Relaxed crystal structures

InAsTe3 (R3m), relaxed in r2SCAN+rVV10:
{"group": "R3m", "cell": {"a": 4.246, "c": 31.307}, "sites": [["In", "3a", 0, 0, 0.7101], ["As", "3a", 0, 0, 0.5171], ["Te", "3a", 0, 0, -0.0009], ["Te", "3a", 0, 0, 0.7975], ["Te", "3a", 0, 0, 0.2316]]}
